Relaxed crystal structures

ThNiCu (P6/mmm), relaxed in r2SCAN:
{"group": "P6/mmm", "cell": {"a": 4.187, "c": 7.417}, "sites": [["Th", "2e", 0, 0, 0.2375], ["Ni", "2c", "1/3", "2/3", 0], ["Cu", "2d", "1/3", "2/3", 0.5]]}

KPt2Cu3 (P6/mmm), relaxed in r2SCAN:
{"group": "P6/mmm", "cell": {"a": 5.403, "c": 4.025}, "sites": [["K", "1a", 0, 0, 0], ["Pt", "2c", "1/3", "2/3", 0], ["Cu", "3g", 0.5, 0, 0.5]]}

SrPt2Cu3 (P6/mmm), relaxed in r2SCAN:
{"group": "P6/mmm", "cell": {"a": 5.319, "c": 4.143}, "sites": [["Sr", "1a", 0, 0, 0], ["Pt", "2c", "1/3", "2/3", 0], ["Cu", "3g", 0.5, 0, 0.5]]}

NaPt2Cu3 (P6/mmm), relaxed in r2SCAN:
{"group": "P6/mmm", "cell": {"a": 5.009, "c": 4.241}, "sites": [["Na", "1a", 0, 0, 0], ["Pt", "2c", "1/3", "2/3", 0], ["Cu", "3g", 0.5, 0, 0.5]]}

BaPt2Cu3 (P6/mmm), relaxed in r2SCAN:
{"group": "P6/mmm", "cell": {"a": 5.524, "c": 4.059}, "sites": [["Ba", "1a", 0, 0, 0], ["Pt", "2c", "1/3", "2/3", 0], ["Cu", "3g", 0.5, 0, 0.5]]}

BaPd2Cu3 (P6/mmm), relaxed in r2SCAN:
{"group": "P6/mmm", "cell": {"a": 5.417, "c": 4.17}, "sites": [["Ba", "1a", 0, 0, 0], ["Pd", "2c", "1/3", "2/3", 0], ["Cu", "3g", 0.5, 0, 0.5]]}

LaRh2Cu3 (P6/mmm), relaxed in r2SCAN:
{"group": "P6/mmm", "cell": {"a": 5.055, "c": 4.333}, "sites": [["La", "1a", 0, 0, 0], ["Rh", "2c", "1/3", "2/3", 0], ["Cu", "3g", 0.5, 0, 0.5]]}

CaPt2Cu3 (P6/mmm), relaxed in r2SCAN:
{"group": "P6/mmm", "cell": {"a": 5.143, "c": 4.202}, "sites": [["Ca", "1a", 0, 0, 0], ["Pt", "2c", "1/3", "2/3", 0], ["Cu", "3g", 0.5, 0, 0.5]]}
